Relaxed structures: Fddd TiSi2(001) on Pnma SrSnO3(010)

5 cells of TiSi2(001) on 3 of SrSnO3(010), with [010] along [101]; the film is strained by +1.6% and −1.7% in the plane and +0.1% along its normal. The learned potential PET-MAD placed the film on the substrate, for up to three pairs of terminations. DFT then relaxed up to 6 Å on each side of the interface, with the rest of the substrate held and the rest of the film rigid, and the same atoms of each slab alone.

The interface (90 O, 60 Si, 30 Sn, 30 Sr and 30 Ti atoms), relaxed in r2SCAN+rVV10:
240
Lattice="5.7181 5.7189 0 -11.4363 5.7189 0 0 0 44.8" pbc="T T F"
O -3.154 2.946 6.838
O 2.564 2.946 6.838
O -11.14 5.806 6.837
O -5.422 5.806 6.837
O 0.296 5.806 6.837
O -3.154 8.664 6.838
Sr 0.093 2.667 7.012
Sr -8.663 5.524 7.013
Sr -2.945 5.524 7.013
Sr 2.773 5.524 7.013
Sr -5.625 8.386 7.012
Sr 0.093 8.386 7.012
O -1.682 1.17 8.637
O -6.896 4.031 8.633
O -1.177 4.031 8.633
O -7.4 6.889 8.637
O -1.682 6.889 8.637
O -6.896 9.75 8.633
Sn -5.727 5.705 8.849
Sn -0.009 5.706 8.849
Sn -5.727 11.425 8.849
Sn -2.849 2.846 8.851
Sn -8.567 8.565 8.851
Sn -2.848 8.565 8.851
O 1.186 1.665 9.13
O -4.045 4.523 9.128
O 1.673 4.523 9.128
O -4.533 7.384 9.13
O 1.186 7.384 9.13
O -4.045 10.242 9.128
O -2.487 2.777 10.88
Sr -5.695 3.024 10.907
Sr 0.024 3.024 10.907
O -6.09 5.635 10.879
O -0.372 5.635 10.879
O 5.347 5.635 10.879
Sr -8.6 5.88 10.907
Sr -2.881 5.88 10.907
Sr 2.837 5.88 10.907
O -8.205 8.496 10.88
O -2.487 8.496 10.88
Sr -5.695 8.742 10.907
O 1.242 1.616 12.619
O -4.101 4.475 12.619
O 1.617 4.475 12.619
O -4.476 7.334 12.619
O 1.242 7.334 12.619
O -4.101 10.194 12.619
Sn 0 0 12.901
Sn -2.859 2.86 12.901
Sn 2.859 2.86 12.901
Sn -5.718 5.719 12.901
Sn 0 5.719 12.901
Sn -2.859 8.578 12.901
O -1.617 1.244 13.183
O -6.96 4.103 13.183
O -1.242 4.103 13.183
O -7.335 6.963 13.183
O -1.617 6.963 13.183
O -6.96 9.822 13.183
Sr -0.029 2.712 14.921
O -3.239 2.93 14.921
O 2.479 2.93 14.921
Sr -8.548 5.571 14.921
Sr -2.83 5.571 14.921
Sr 2.888 5.571 14.921
O -11.056 5.79 14.921
O -5.338 5.79 14.921
O 0.38 5.79 14.921
Sr -5.747 8.431 14.921
Sr -0.029 8.431 14.921
O -3.239 8.649 14.921
O -1.617 1.244 16.659
O -6.96 4.103 16.659
O -1.242 4.103 16.659
O -7.335 6.963 16.659
O -1.617 6.963 16.659
O -6.96 9.822 16.659
Sn 0 0 16.942
Sn -2.859 2.86 16.942
Sn 2.859 2.86 16.942
Sn -5.718 5.719 16.942
Sn 0 5.719 16.942
Sn -2.859 8.578 16.942
O 1.242 1.616 17.224
O -4.101 4.475 17.224
O 1.617 4.475 17.224
O -4.476 7.334 17.224
O 1.242 7.334 17.224
O -4.101 10.194 17.224
O -2.479 2.789 18.962
Sr -5.689 3.007 18.962
Sr 0.029 3.007 18.962
O -6.099 5.648 18.962
O -0.38 5.648 18.962
O 5.338 5.648 18.962
Sr -8.606 5.867 18.962
Sr -2.888 5.867 18.962
Sr 2.83 5.867 18.962
O -8.197 8.508 18.962
O -2.479 8.508 18.962
Sr -5.689 8.726 18.962
O -4.102 4.492 20.636
O 1.582 4.43 20.684
O 1.269 7.303 20.689
O -4.149 10.164 20.691
O 1.288 1.59 20.798
O -4.47 7.322 20.902
Sn -0.009 0.016 20.982
Sn -2.881 2.884 20.988
Sn -5.738 5.684 21.001
Sn -0.01 5.725 20.973
Sn -8.55 8.593 20.991
Sn -2.846 8.595 20.977
O -6.957 4.074 21.055
O -1.587 1.293 21.209
O -1.261 4.122 21.191
O -7.308 6.984 21.23
O -6.993 9.875 21.199
O -1.612 6.976 21.259
Sr 0.052 2.81 22.868
Sr -8.582 5.621 22.927
Sr -2.944 5.606 22.884
Sr 2.845 5.642 22.869
Sr -5.661 8.623 22.929
O -3.411 2.99 22.994
O -5.555 5.226 23.023
O 0.483 5.755 22.982
Sr -0.119 8.469 22.973
O -2.982 8.951 23.033
O 2.571 3.105 23.063
O -11.086 5.599 23.05
O -1.546 1.386 24.195
O -1.382 4.25 24.227
O -7.22 7.052 24.243
O -4.308 7.12 24.317
O -1.461 7.038 24.517
Sn -2.689 2.891 24.945
Sn -0.175 0.207 25.045
Sn -0.063 5.643 24.955
Sn -5.726 5.878 24.979
Sn -2.862 8.381 25.015
Sn -8.39 8.438 25.061
O 0.996 2.147 25.329
O -7.042 4.267 25.338
O -6.471 9.52 25.269
O 1.433 7.254 25.352
O 2.327 4.567 25.575
O -9.776 5.218 25.552
O -3.99 4.592 25.861
Ti 0.702 2.34 27.263
Ti -7.195 4.619 27.286
Si 2.647 4.68 27.258
Si -9.716 5.264 27.26
Ti 1.776 7.165 27.26
Ti -6.23 9.274 27.257
Si -4.665 4.011 27.407
Si -0.217 5.058 27.449
Si -1.84 3.115 27.465
Ti -2.769 5.838 27.457
Si 4.455 6.294 27.454
Si -5.421 6.679 27.514
Si -8.09 7.198 27.522
Si -3.632 8.498 27.501
Si -0.734 7.724 27.63
Si 2.065 2.092 29.523
Ti -3.282 3.591 29.533
Si 3.903 3.926 29.528
Ti 1.283 4.718 29.476
Ti -11.255 5.822 29.479
Si -0.602 2.755 29.577
Si -5.958 4.34 29.615
Si -8.634 5.035 29.583
Si -1.39 5.508 29.585
Si -4.114 6.194 29.597
Si 3.183 6.671 29.573
Ti -6.737 7.002 29.621
Si 0.521 7.373 29.615
Ti -2.199 8.137 29.59
Si -4.846 8.952 29.611
Si -0.215 1.468 31.679
Si -2.952 2.227 31.699
Ti -5.589 2.991 31.733
Si 1.626 3.368 31.679
Ti -1.005 4.133 31.702
Si -3.649 4.915 31.701
Ti 3.56 5.283 31.694
Si -6.375 5.637 31.724
Si 0.928 6.045 31.691
Ti -9.013 6.445 31.691
Si -1.799 6.792 31.71
Ti -4.451 7.57 31.72
Si -7.089 8.387 31.701
Si -2.524 9.496 31.708
Si -5.231 10.245 31.689
Si 1.054 1.081 33.823
Ti -1.584 1.854 33.82
Si -4.223 2.628 33.823
Ti 2.991 2.998 33.82
Si 0.352 3.772 33.823
Si -2.377 4.512 33.823
Ti -5.015 5.285 33.82
Si 2.198 5.656 33.823
Si -7.653 6.06 33.823
Ti -0.44 6.429 33.82
Si -3.079 7.204 33.823
Si -5.808 7.943 33.823
Si -1.233 9.087 33.823
Ti -3.871 9.861 33.82
Si -6.51 10.635 33.823
Si -1.964 3.215 35.921
Si -4.635 3.929 35.923
Si 2.611 4.358 35.921
Si -0.061 5.073 35.923
Si -9.969 5.502 35.921
Si 4.514 6.217 35.923
Si -5.395 6.646 35.921
Si -8.066 7.361 35.923
Si -0.82 7.79 35.921
Si -3.491 8.505 35.923
Ti 0.703 2.426 35.955
Ti -7.303 4.714 35.955
Ti -2.728 5.858 35.955
Ti 1.846 7.001 35.955
Ti -6.159 9.289 35.955
Ti 0.133 0.14 38.045
Si -0.753 2.84 38.032
Ti -3.298 3.572 38.045
Si 3.822 3.984 38.032
Si -5.844 4.307 38.029
Ti 1.277 4.715 38.045
Si -8.758 5.128 38.032
Si -1.269 5.451 38.029
Si -4.184 6.271 38.032
Si 3.305 6.595 38.029
Ti -6.729 7.003 38.045
Si 0.391 7.415 38.032
Si -9.275 7.738 38.029
Ti -2.154 8.147 38.045
Si -4.7 8.882 38.029

The strained slab of Fddd TiSi2(001) alone (60 Si and 30 Ti atoms), relaxed in r2SCAN+rVV10:
90
Lattice="5.7181 5.7189 0 -11.4363 5.7189 0 0 0 24" pbc="T T F"
Ti 0.705 2.425 6.684
Si -1.863 3.199 6.678
Si -4.733 3.938 6.678
Si 2.712 4.343 6.678
Ti -7.301 4.712 6.684
Si -0.158 5.081 6.678
Si -9.868 5.487 6.678
Ti -2.726 5.856 6.684
Si 4.416 6.225 6.678
Si -5.294 6.63 6.678
Ti 1.849 7 6.684
Si -8.164 7.369 6.678
Si -0.719 7.774 6.678
Si -3.589 8.513 6.678
Ti -6.157 9.287 6.684
Ti 0.133 0.137 8.786
Si 2.058 2.062 8.812
Si -0.648 2.786 8.811
Ti -3.298 3.568 8.786
Si 3.926 3.93 8.811
Si -5.948 4.35 8.812
Ti 1.277 4.712 8.786
Si -8.654 5.074 8.811
Si -1.373 5.493 8.812
Si -4.079 6.218 8.811
Si 3.201 6.637 8.812
Ti -6.729 6.999 8.786
Si 0.495 7.362 8.811
Ti -2.154 8.143 8.786
Si -4.804 8.925 8.812
Si -0.22 1.486 10.933
Si -2.945 2.218 10.933
Ti -5.585 2.996 10.935
Si 1.63 3.362 10.933
Ti -1.011 4.14 10.935
Si -3.651 4.918 10.933
Ti 3.564 5.284 10.935
Si -6.376 5.649 10.933
Si 0.923 6.061 10.933
Ti -9.016 6.427 10.935
Si -1.801 6.793 10.933
Ti -4.442 7.571 10.935
Si -7.082 8.349 10.933
Si -2.507 9.493 10.933
Si -5.232 10.225 10.933
Si 1.056 1.078 13.049
Ti -1.582 1.852 13.046
Si -4.221 2.626 13.049
Ti 2.992 2.995 13.046
Si 0.354 3.77 13.049
Si -2.375 4.509 13.049
Ti -5.013 5.283 13.046
Si 2.199 5.653 13.049
Si -7.652 6.058 13.049
Ti -0.439 6.427 13.046
Si -3.077 7.201 13.049
Si -5.806 7.941 13.049
Si -1.232 9.085 13.049
Ti -3.87 9.858 13.046
Si -6.508 10.633 13.049
Si -1.962 3.212 15.147
Si -4.633 3.927 15.149
Si 2.612 4.356 15.147
Si -0.059 5.071 15.149
Si -9.968 5.5 15.147
Si 4.516 6.215 15.149
Si -5.393 6.643 15.147
Si -8.064 7.358 15.149
Si -0.819 7.787 15.147
Si -3.49 8.502 15.149
Ti 0.704 2.424 15.182
Ti -7.301 4.712 15.182
Ti -2.727 5.855 15.182
Ti 1.848 6.999 15.182
Ti -6.158 9.287 15.182
Ti 0.135 0.138 17.272
Si -0.751 2.838 17.259
Ti -3.296 3.569 17.272
Si 3.823 3.982 17.259
Si -5.842 4.304 17.255
Ti 1.278 4.713 17.272
Si -8.757 5.125 17.259
Si -1.268 5.448 17.255
Si -4.182 6.269 17.259
Si 3.307 6.592 17.255
Ti -6.727 7 17.272
Si 0.392 7.413 17.259
Si -9.273 7.736 17.255
Ti -2.153 8.144 17.272
Si -4.699 8.88 17.255

The interface (90 O, 60 Si, 30 Sn, 30 Sr and 30 Ti atoms), relaxed in r2SCAN+rVV10:
240
Lattice="5.7181 5.7189 0 -11.4363 5.7189 0 0 0 44.8" pbc="T T F"
O 1.213 1.623 6.57
O -4.073 4.479 6.584
O 1.645 4.479 6.584
O -4.505 7.342 6.57
O 1.213 7.342 6.57
O -4.073 10.197 6.584
Sn -2.904 2.834 6.822
Sn 2.814 2.834 6.822
Sn -11.388 5.696 6.825
Sn -5.67 5.696 6.825
Sn 0.049 5.696 6.825
Sn -2.905 8.553 6.822
O -1.552 1.301 7.024
O -7.022 4.16 7.024
O -1.304 4.16 7.024
O -7.27 7.02 7.024
O -1.552 7.02 7.024
O -7.022 9.879 7.024
Sr -0.033 2.729 8.747
Sr -8.541 5.586 8.747
Sr -2.823 5.586 8.747
Sr 2.895 5.586 8.747
Sr -5.751 8.448 8.747
Sr -0.033 8.448 8.747
O -3.219 2.912 8.819
O 2.499 2.912 8.819
O -11.073 5.779 8.821
O -5.355 5.779 8.821
O 0.363 5.779 8.821
O -3.219 8.631 8.819
O -1.626 1.233 10.541
O -6.952 4.094 10.537
O -1.234 4.094 10.537
O -7.344 6.952 10.541
O -1.626 6.952 10.541
O -6.952 9.813 10.537
Sn -2.855 2.859 10.833
Sn -5.721 5.719 10.832
Sn -0.003 5.719 10.832
Sn 5.715 5.719 10.832
Sn -8.573 8.578 10.833
Sn -2.855 8.578 10.833
O 1.242 1.616 11.108
O -4.101 4.475 11.108
O 1.617 4.475 11.108
O -4.476 7.334 11.108
O 1.242 7.334 11.108
O -4.101 10.194 11.108
O -2.479 2.789 12.846
Sr -5.689 3.007 12.846
Sr 0.029 3.007 12.846
O -6.099 5.648 12.846
O -0.38 5.648 12.846
O 5.338 5.648 12.846
Sr -8.606 5.867 12.846
Sr -2.888 5.867 12.846
Sr 2.83 5.867 12.846
O -8.197 8.508 12.846
O -2.479 8.508 12.846
Sr -5.689 8.726 12.846
O 1.242 1.616 14.585
O -4.101 4.475 14.585
O 1.617 4.475 14.585
O -4.476 7.334 14.585
O 1.242 7.334 14.585
O -4.101 10.194 14.585
Sn 0 0 14.867
Sn -2.859 2.86 14.867
Sn 2.859 2.86 14.867
Sn -5.718 5.719 14.867
Sn 0 5.719 14.867
Sn -2.859 8.578 14.867
O -1.617 1.244 15.149
O -6.96 4.103 15.149
O -1.242 4.103 15.149
O -7.335 6.963 15.149
O -1.617 6.963 15.149
O -6.96 9.822 15.149
Sr -0.029 2.712 16.887
O -3.239 2.93 16.887
O 2.479 2.93 16.887
Sr -8.548 5.571 16.887
Sr -2.83 5.571 16.887
Sr 2.888 5.571 16.887
O -11.056 5.79 16.887
O -5.338 5.79 16.887
O 0.38 5.79 16.887
Sr -5.747 8.431 16.887
Sr -0.029 8.431 16.887
O -3.239 8.649 16.887
O -1.617 1.244 18.625
O -6.96 4.103 18.625
O -1.242 4.103 18.625
O -7.335 6.963 18.625
O -1.617 6.963 18.625
O -6.96 9.822 18.625
Sn 0 0 18.907
Sn -2.859 2.86 18.907
Sn 2.859 2.86 18.907
Sn -5.718 5.719 18.907
Sn 0 5.719 18.907
Sn -2.859 8.578 18.907
O 1.242 1.616 19.189
O -4.101 4.475 19.189
O 1.617 4.475 19.189
O -4.476 7.334 19.189
O 1.242 7.334 19.189
O -4.101 10.194 19.189
Sr -8.58 5.838 20.826
O -2.494 2.922 20.931
Sr 0.064 3.024 20.916
O -6.075 5.648 20.946
O 5.303 5.663 20.902
Sr -2.847 5.863 20.935
Sr 2.8 5.879 20.925
O -8.16 8.399 20.912
O -2.509 8.508 20.898
Sr -5.677 8.741 20.86
Sr -5.737 2.942 20.957
O -0.295 5.644 20.994
O -4.13 10.204 22.462
O 1.711 4.403 22.677
O 1.271 1.616 22.758
O -4.583 7.362 22.775
Sn -2.823 2.902 22.93
O 1.278 7.494 22.921
Sn -8.546 8.548 22.91
Sn -2.919 8.637 22.904
Sn -5.713 11.404 22.9
O -4.136 4.562 22.983
Sn -5.779 5.765 22.966
O -1.671 7.063 23.045
O -1.603 1.238 23.08
Sn -0.006 5.723 23.136
O -7.021 4.213 23.18
O -6.971 9.776 23.185
O -7.342 7.006 23.444
O -1.397 4.117 23.531
Sr 2.994 5.57 24.844
Sr -0.044 2.507 24.915
Sr -5.842 2.926 24.886
Sr -8.688 5.52 24.883
O -11.153 5.613 24.885
Sr -2.959 5.98 24.888
Sr -5.698 8.564 24.904
O -3.246 8.74 24.869
O -5.543 5.677 25.43
O 2.46 3.076 25.454
O -2.438 2.13 25.74
O -0.918 6.692 25.941
Ti 2.433 3.166 27.341
Ti -5.599 5.6 27.341
Ti -2.311 2.155 27.534
Ti -1.008 6.665 27.692
Si 4.353 5.13 27.841
Si -1.903 9.436 27.832
Si 0.391 1.364 27.913
Si -4.935 3.073 27.948
Si -0.262 3.954 27.88
Si -2.964 4.779 27.924
Si 1.677 5.709 27.896
Si -8.224 6.251 27.888
Si -3.709 7.536 27.897
Si -6.402 8.264 27.906
Ti -4.503 10.161 27.894
Si -2.564 3.443 29.949
Si 3.867 6.48 29.913
Si -5.975 6.869 29.907
Ti 1.228 7.246 29.945
Si -8.685 7.66 29.907
Si -1.403 8.09 29.945
Si -5.284 4.301 29.961
Si 2.058 4.531 29.952
Si -0.68 5.307 29.963
Si -10.551 5.808 29.999
Ti -3.316 6.146 30.039
Si -4.122 8.758 29.998
Ti -6.745 9.575 30.042
Ti 0.088 2.682 30.063
Ti -7.92 4.974 30.052
Ti -0.483 0.414 32.118
Si 1.466 2.332 32.143
Si -1.277 3.049 32.146
Ti -3.909 3.841 32.102
Si 3.322 4.197 32.138
Si -6.556 4.617 32.146
Ti 0.673 4.967 32.105
Si -9.271 5.344 32.144
Si -1.963 5.764 32.135
Si -4.689 6.481 32.136
Si 2.582 6.909 32.095
Ti -7.337 7.265 32.107
Si -0.107 7.619 32.099
Ti -2.757 8.404 32.125
Si -5.409 9.188 32.141
Si -0.843 1.767 34.244
Si -3.535 2.47 34.244
Ti -6.192 3.263 34.241
Si 1.04 3.614 34.244
Ti -1.618 4.407 34.241
Si -4.274 5.199 34.244
Ti 2.957 5.55 34.241
Si -6.966 5.901 34.244
Si 0.3 6.343 34.244
Ti -9.623 6.694 34.241
Si -2.391 7.045 34.244
Ti -5.049 7.838 34.241
Si -7.705 8.63 34.244
Si -3.131 9.774 34.244
Si -5.822 10.476 34.244
Si 0.457 1.355 36.344
Si -4.832 2.883 36.342
Si -0.257 4.027 36.342
Si -2.974 4.786 36.344
Si 4.317 5.17 36.342
Si 1.601 5.93 36.344
Si -8.263 6.314 36.342
Si -3.688 7.458 36.342
Si -6.404 8.217 36.344
Si -1.83 9.361 36.344
Ti -2.189 2.118 36.377
Ti 2.385 3.262 36.377
Ti -5.62 5.55 36.377
Ti -1.046 6.693 36.377
Ti -4.476 10.125 36.377
Si -2.596 3.577 38.45
Si 1.978 4.721 38.45
Si -10.601 5.865 38.45
Si -6.027 7.008 38.45
Si -1.452 8.152 38.45
Ti 0.099 2.692 38.467
Si -5.206 4.094 38.454
Ti -7.906 4.98 38.467
Si -0.632 5.238 38.454
Ti -3.332 6.124 38.467
Si 3.943 6.382 38.454
Ti 1.243 7.267 38.467
Si -8.637 7.525 38.454
Si -4.063 8.669 38.454
Ti -6.762 9.555 38.467
